Relaxed structures from a DFT study of interstitial H in amorphous InGaZnO4 of low density (5.24 g/cm³)

They can include metastable forms and reference structures, such as a clean host or a free molecule. Learned potentials proposed many of the starting structures, and made any amorphous part.

A periodic cell (24 Ga, 1 H, 24 In, 96 O and 24 Zn atoms, charge -1), relaxed in r2SCAN:
169
Lattice="13.4297 0 0 0 13.4297 0 0 0 13.4297" pbc="T T T"
In 11.483 0.301 0.024
O 4.202 2.042 0.081
In 7.783 5.242 0.067
Zn 4.253 5.957 0.111
O 8.866 9.759 0.275
O 5.384 10.043 0.267
O 6.997 1.797 0.39
O 11.365 8.045 0.636
O 12.482 2.446 0.712
O 9.943 1.593 0.947
Ga 9.569 11.266 1.163
O 1.936 0.094 1.262
O 1.851 3.017 1.366
O 8.556 6.506 1.485
In 13.203 8.107 1.649
O 3.488 5.345 1.726
In 9.612 8.223 1.66
Ga 4.782 10.882 1.709
O 5.041 12.791 1.664
O 12.464 13.191 1.749
O 7.949 3.91 1.804
In 0.506 1.372 2.034
Ga 6.696 2.632 2.06
Ga 3.467 3.541 2.153
O 8.536 12.284 2.248
In 11.106 2.858 2.296
O 3.094 10.701 2.253
Zn 9.231 0.588 2.449
O 10.68 10.451 2.381
O 1.634 7.737 2.496
Zn 2.903 12.633 2.581
O 5.075 2.935 2.829
Zn 12.396 11.543 2.789
Zn 8.826 5.187 2.947
O 13.428 9.859 2.934
O 6.226 10.674 2.862
O 10.746 4.715 3.01
O 7.478 1.281 3.058
In 6.603 12.784 3.053
O 12.015 7.306 3.318
Zn 2.022 9.492 3.256
In 2.329 6.025 3.384
O 12.683 2.249 3.614
O 0.389 4.958 3.587
O 8.807 8.512 3.563
O 10.11 1.505 3.917
O 1.705 1.588 3.876
O 2.901 3.969 3.956
Ga 12.083 5.563 3.98
Zn 9.699 10.255 4.006
Ga 1.1 3.329 4.271
Ga 6.666 9.762 4.346
O 3.092 12.618 4.447
O 12.12 12.599 4.5
Ga 11.752 0.963 4.663
O 8.068 5.558 4.689
O 6.344 8.02 4.703
In 12.678 8.693 4.71
Zn 4.635 3.245 4.849
Zn 8.187 1.366 4.923
Ga 8.09 7.365 4.855
O 3.497 6.582 4.998
O 2.939 9.352 5.093
O 8.134 10.667 5.15
O 6.609 13.159 5.084
Ga 2.613 0.75 5.258
Zn 4.54 8.194 5.447
O 11.026 9.815 5.406
O 6.683 2.569 5.541
Zn 3.61 11.157 5.511
O 5.476 10.483 5.665
O 4.176 1.574 5.763
O 11.796 5.563 5.81
O 0.607 7.463 5.827
O 0.352 10.152 5.811
O 0.89 3.659 6.049
In 12.213 11.47 6.242
Ga 6.817 11.668 6.242
In 7.473 4.313 6.289
Ga 5.822 1.035 6.44
O 8.887 7.859 6.446
Ga 1.625 8.949 6.379
O 11.81 1.345 6.478
O 4.879 4.428 6.572
Ga 3.658 5.829 6.647
O 1.495 0.723 6.704
O 8.567 0.659 6.668
O 9.352 3.595 6.823
In 0.234 5.566 6.829
In 9.461 9.836 6.898
Zn 10.007 1.853 7.165
In 0.128 2.26 7.341
Zn 10.887 4.565 7.255
O 4.657 7.377 7.336
O 3.047 11.62 7.393
O 10.429 11.634 7.416
O 5.842 12.771 7.416
O 2.205 5.654 7.728
O 7.311 5.69 7.837
O 7.814 10.927 7.79
O 12.573 4.005 8.128
O 2.147 8.787 8.106
O 13.059 11.908 8.073
O 5.792 1.801 8.21
Zn 4.944 3.498 8.25
In 8.878 12.784 8.219
In 9.099 6.891 8.295
Ga 4.62 11.716 8.273
In 1.496 12.752 8.26
Ga 6.111 6.959 8.354
Zn 11.977 13.37 8.545
O 10.292 8.726 8.639
O 13.031 6.651 8.814
O 5.266 10.081 8.801
O 10.332 0.776 8.914
Zn 1.437 7.102 8.86
O 0.137 1.054 9.039
O 7.508 8.058 9.103
O 10.157 5.421 9.198
In 12.579 9.051 9.329
In 3.797 8.697 9.353
H 10.08 9.042 9.534
Ga 5.889 0.677 9.662
In 7.176 10.098 9.667
O 4.549 12.748 9.807
O 7.478 13.127 9.759
O 4.566 4.063 9.963
In 12.391 5.026 10.004
O 5.214 7.032 10.003
O 1.723 12.564 10.347
O 2.533 7.245 10.421
Zn 3.721 5.691 10.469
Zn 10.544 1.663 10.578
O 10.982 3.516 10.849
O 8.794 11.009 10.768
Zn 0.588 0.741 10.887
Zn 6.948 7.28 11.004
Ga 3.318 12.003 11.03
Ga 9.767 5.035 11.143
O 3.551 10.119 11.091
O 5.813 1.506 11.285
O 11.361 9.027 11.266
Ga 8.292 12.74 11.401
O 6.424 9.142 11.507
O 12.167 0.99 11.644
O 0.161 4.206 11.563
O 11.33 6.035 11.64
O 8.361 6.229 11.62
O 9.187 0.883 11.8
In 4.942 3.326 11.914
Zn 10.171 10.28 12.008
O 1.678 1.687 12.129
O 3.246 4.779 12.209
Zn 1.962 7.586 12.244
Zn 12.262 3.003 12.285
Ga 11.888 7.619 12.345
Ga 4.647 9.197 12.282
O 8.924 3.811 12.458
O 3.765 12.812 12.593
O 7.08 12.284 12.682
In 1.647 3.675 12.828
O 5.832 4.955 12.94
O 3.777 7.721 12.876
O 0.261 7.687 12.973
Zn 7.163 10.342 12.994
In 5.633 0.323 13.134
Ga 8.65 2.123 13.084
O 10.378 11.963 13.094
Ga 2.799 0.832 13.275

A periodic cell (24 Ga, 1 H, 24 In, 96 O and 24 Zn atoms, charge -1), relaxed in HSE06:
169
Lattice="13.4297 0 0 0 13.4297 0 0 0 13.4297" pbc="T T T"
In 11.503 0.301 0.046
O 4.215 2.038 0.048
In 7.765 5.221 0.044
Zn 4.245 5.956 0.114
O 8.858 9.781 0.286
O 5.402 10.028 0.276
O 7.01 1.778 0.4
O 12.492 2.454 0.737
O 11.339 8.022 0.655
O 9.962 1.609 0.941
Ga 9.573 11.28 1.175
O 1.953 0.121 1.276
O 1.871 3.015 1.347
O 8.524 6.493 1.449
In 9.555 8.209 1.607
O 3.483 5.356 1.736
In 13.178 8.113 1.662
Ga 4.801 10.886 1.705
O 5.055 12.789 1.663
O 12.501 13.196 1.747
O 7.92 3.917 1.789
In 0.519 1.385 2.044
Ga 6.685 2.631 2.055
Ga 3.459 3.559 2.164
O 3.114 10.691 2.244
O 8.508 12.327 2.188
In 11.126 2.851 2.314
Zn 9.209 0.624 2.433
O 10.674 10.498 2.404
O 1.612 7.727 2.484
Zn 2.902 12.612 2.578
O 5.068 2.95 2.818
Zn 12.394 11.55 2.801
Zn 8.822 5.183 2.924
O 13.421 9.848 2.942
O 6.226 10.689 2.876
O 10.748 4.701 3.017
In 6.61 12.792 3.046
O 7.462 1.294 3.069
Zn 2.024 9.481 3.235
O 12.053 7.292 3.341
In 2.308 6.025 3.369
O 8.854 8.461 3.542
O 12.681 2.23 3.62
O 0.387 4.943 3.586
O 10.118 1.49 3.914
O 1.694 1.601 3.893
O 2.892 3.975 3.955
Ga 12.086 5.551 3.991
Zn 9.716 10.189 4.02
Ga 1.105 3.337 4.294
Ga 6.642 9.783 4.365
O 3.037 12.6 4.454
O 12.128 12.592 4.527
Ga 11.752 0.953 4.671
O 8.068 5.56 4.68
O 6.348 8.033 4.671
In 12.688 8.678 4.726
Zn 4.629 3.25 4.848
Ga 8.087 7.367 4.845
Zn 8.185 1.348 4.933
O 3.47 6.567 4.979
O 2.937 9.344 5.092
O 6.633 13.156 5.077
O 8.136 10.639 5.154
Ga 2.609 0.746 5.255
Zn 4.532 8.158 5.411
O 11.034 9.785 5.43
Zn 3.597 11.153 5.524
O 6.706 2.568 5.578
O 4.195 1.548 5.71
O 5.478 10.507 5.675
O 11.81 5.547 5.82
O 0.345 10.13 5.828
O 0.602 7.458 5.853
O 0.88 3.669 6.065
In 12.212 11.446 6.247
Ga 6.835 11.674 6.242
In 7.522 4.308 6.28
Ga 5.815 1.035 6.437
O 8.867 7.86 6.446
Ga 1.631 8.936 6.382
O 11.832 1.347 6.483
O 4.835 4.41 6.567
Ga 3.642 5.822 6.629
O 8.618 0.619 6.657
O 1.543 0.76 6.739
O 9.375 3.586 6.832
In 0.227 5.565 6.859
In 9.463 9.822 6.912
Zn 10.021 1.84 7.173
In 0.139 2.265 7.35
Zn 10.901 4.566 7.281
O 4.667 7.353 7.291
O 3.057 11.634 7.409
O 10.441 11.599 7.435
O 5.848 12.771 7.402
O 2.204 5.658 7.723
O 7.304 5.686 7.811
O 7.823 10.929 7.795
O 13.079 11.934 8.043
O 2.17 8.784 8.105
O 5.75 1.792 8.203
Zn 4.907 3.489 8.245
O 12.576 3.983 8.156
In 8.904 12.772 8.219
Ga 6.098 6.948 8.327
In 9.083 6.891 8.291
Ga 4.635 11.722 8.272
In 1.507 12.764 8.258
Zn 11.998 13.392 8.529
O 10.276 8.702 8.639
O 13.059 6.603 8.819
O 5.263 10.085 8.816
O 10.342 0.763 8.927
Zn 1.449 7.103 8.862
O 0.15 1.061 9.042
O 7.489 8.045 9.09
O 10.139 5.429 9.191
In 3.792 8.712 9.373
In 12.612 9.121 9.354
H 10.125 8.986 9.552
Ga 5.888 0.688 9.658
In 7.177 10.075 9.655
O 7.494 13.171 9.727
O 4.566 12.745 9.809
O 4.543 4.065 9.961
In 12.4 5.019 10.021
O 5.197 7.037 9.969
O 1.736 12.563 10.336
O 2.529 7.27 10.435
Zn 3.709 5.701 10.478
Zn 10.545 1.661 10.592
O 8.754 11.023 10.774
Zn 0.59 0.739 10.891
O 10.98 3.526 10.859
Zn 6.933 7.273 10.986
Ga 3.328 12.009 11.028
Ga 9.767 5.044 11.135
O 3.561 10.125 11.104
O 5.819 1.52 11.276
O 11.335 9.044 11.277
Ga 8.255 12.765 11.374
O 6.417 9.136 11.498
O 0.152 4.22 11.598
O 11.325 6.057 11.625
O 8.341 6.21 11.605
O 12.167 0.997 11.672
O 9.177 0.88 11.803
In 4.935 3.331 11.895
Zn 10.168 10.328 12
O 1.684 1.689 12.128
O 3.239 4.775 12.213
Zn 12.254 3.012 12.308
Zn 1.946 7.629 12.254
Ga 4.651 9.198 12.295
Ga 11.869 7.638 12.353
O 8.916 3.807 12.451
O 7.044 12.297 12.641
O 3.764 12.823 12.588
In 1.654 3.665 12.818
O 5.822 4.956 12.916
O 3.77 7.729 12.881
O 0.238 7.738 12.983
Zn 7.163 10.361 12.966
In 5.628 0.338 13.124
Ga 8.654 2.122 13.085
O 10.412 11.966 13.12
Ga 2.803 0.839 13.277

A periodic cell (24 Ga, 24 In, 96 O and 24 Zn atoms), relaxed in r2SCAN:
168
Lattice="13.4297 0 0 0 13.4297 0 0 0 13.4297" pbc="T T T"
In 11.473 0.334 0.015
O 4.136 2.037 0.121
In 7.786 5.23 0.067
Zn 4.25 5.921 0.127
O 8.912 9.761 0.222
O 5.387 10.023 0.246
O 6.964 1.805 0.396
O 11.418 8.118 0.581
O 12.456 2.426 0.662
O 9.912 1.572 0.941
Ga 9.593 11.273 1.129
O 1.942 0.055 1.257
O 1.79 3.005 1.356
O 8.618 6.491 1.456
In 13.229 8.105 1.641
In 9.654 8.221 1.618
O 3.501 5.266 1.733
Ga 4.777 10.854 1.693
O 5.037 12.766 1.665
O 12.45 13.195 1.747
O 7.929 3.908 1.818
In 0.507 1.335 2.009
Ga 6.687 2.622 2.08
Ga 3.464 3.441 2.106
In 11.102 2.849 2.26
O 3.095 10.667 2.26
O 8.553 12.256 2.253
O 10.705 10.46 2.354
Zn 9.254 0.559 2.473
O 1.619 7.67 2.541
Zn 2.891 12.607 2.609
O 6.223 10.655 2.848
Zn 12.414 11.54 2.778
O 5.056 2.865 2.853
Zn 8.844 5.182 2.928
O 10.775 4.718 2.965
O 0.019 9.846 2.953
In 6.609 12.753 3.042
O 7.491 1.261 3.067
O 12.01 7.306 3.316
Zn 2.049 9.437 3.258
In 2.354 5.94 3.378
O 8.796 8.518 3.514
O 12.748 2.314 3.58
O 10.192 1.525 3.842
O 1.672 1.426 3.91
O 2.846 3.858 3.921
Zn 9.669 10.272 3.948
O 0.414 4.996 3.977
Ga 12.028 5.574 4.004
Ga 1.084 3.177 4.304
Ga 6.681 9.725 4.318
O 3.109 12.535 4.474
O 12.206 12.63 4.503
Ga 11.804 0.997 4.619
O 6.33 7.978 4.639
O 8.12 5.535 4.683
In 12.673 8.713 4.705
Ga 8.09 7.349 4.819
Zn 8.049 1.325 4.938
Zn 4.556 3.182 4.884
O 3.475 6.526 5.01
O 2.922 9.28 5.116
O 8.127 10.687 5.114
O 6.548 13.156 5.082
Ga 2.518 0.599 5.34
Zn 4.548 8.133 5.417
O 11.035 9.902 5.352
Zn 3.625 11.077 5.523
O 6.603 2.568 5.607
O 5.488 10.42 5.655
O 4.047 1.521 5.835
O 11.769 5.525 5.84
O 0.367 10.196 5.849
O 0.504 7.5 5.929
O 0.971 3.359 6.131
In 12.231 11.483 6.222
Ga 6.792 11.644 6.216
In 7.557 4.284 6.302
O 11.811 1.394 6.417
O 8.836 7.931 6.385
Ga 1.612 8.941 6.412
Ga 5.705 0.999 6.473
In 0.341 5.368 6.493
O 8.602 0.657 6.615
O 4.788 4.382 6.615
O 1.331 0.384 6.749
Ga 3.647 5.817 6.677
O 9.407 3.573 6.909
In 9.505 9.89 6.865
Zn 10.053 1.811 7.144
In 0.077 2.064 7.447
Zn 10.92 4.588 7.37
O 4.645 7.36 7.355
O 3.015 11.469 7.427
O 10.519 11.8 7.432
O 5.794 12.715 7.401
O 2.092 5.686 7.644
O 7.393 5.733 7.778
O 7.866 10.967 7.755
O 5.733 1.741 8.242
O 12.733 4.172 8.17
In 9.223 7.045 8.25
O 2.046 8.821 8.17
In 8.781 12.85 8.219
Zn 4.932 3.461 8.274
Ga 6.17 6.953 8.324
Ga 4.597 11.657 8.29
In 1.344 12.378 8.321
O 10.419 8.825 8.423
O 12.921 11.184 8.477
Zn 11.772 12.887 8.713
Zn 1.362 7.066 8.81
O 5.301 10.042 8.803
O 10.308 0.712 8.941
O 13.35 0.633 8.992
O 7.558 8.074 9.08
O 10.253 5.537 9.165
In 3.804 8.642 9.306
In 12.234 9.195 9.28
O 13.003 7.23 9.405
In 7.237 10.098 9.647
Ga 5.807 0.637 9.705
O 4.474 12.71 9.802
O 7.392 13.079 9.779
O 4.604 4.035 9.993
In 12.399 5.206 10.024
O 5.271 7.013 9.975
O 2.566 7.168 10.346
O 1.662 12.42 10.395
Zn 10.51 1.701 10.547
Zn 3.791 5.673 10.493
O 8.832 11.054 10.746
O 10.973 3.568 10.788
Zn 0.522 0.604 10.879
Zn 6.994 7.29 10.967
O 3.556 10.054 11.075
Ga 3.3 11.927 11.051
Ga 9.781 5.056 11.155
O 5.751 1.461 11.325
O 11.628 9.229 11.297
Ga 8.279 12.753 11.407
O 0.149 4.239 11.535
O 6.469 9.143 11.493
O 12.134 1.007 11.613
O 8.359 6.202 11.609
O 11.313 6.112 11.669
O 9.142 0.919 11.765
In 4.939 3.3 11.952
Zn 10.201 10.316 11.95
O 1.639 1.62 12.075
Zn 12.243 3.024 12.229
O 3.239 4.743 12.219
Zn 2.004 7.531 12.165
Ga 12.004 7.681 12.299
Ga 4.686 9.152 12.253
O 8.97 3.812 12.492
O 3.757 12.779 12.588
O 7.095 12.279 12.708
In 1.63 3.622 12.783
O 3.819 7.663 12.824
O 5.833 4.919 12.968
O 0.339 7.672 12.974
Zn 7.177 10.332 12.995
Ga 8.628 2.123 13.091
O 10.386 11.995 13.067
In 5.619 0.293 13.168
Ga 2.771 0.787 13.246
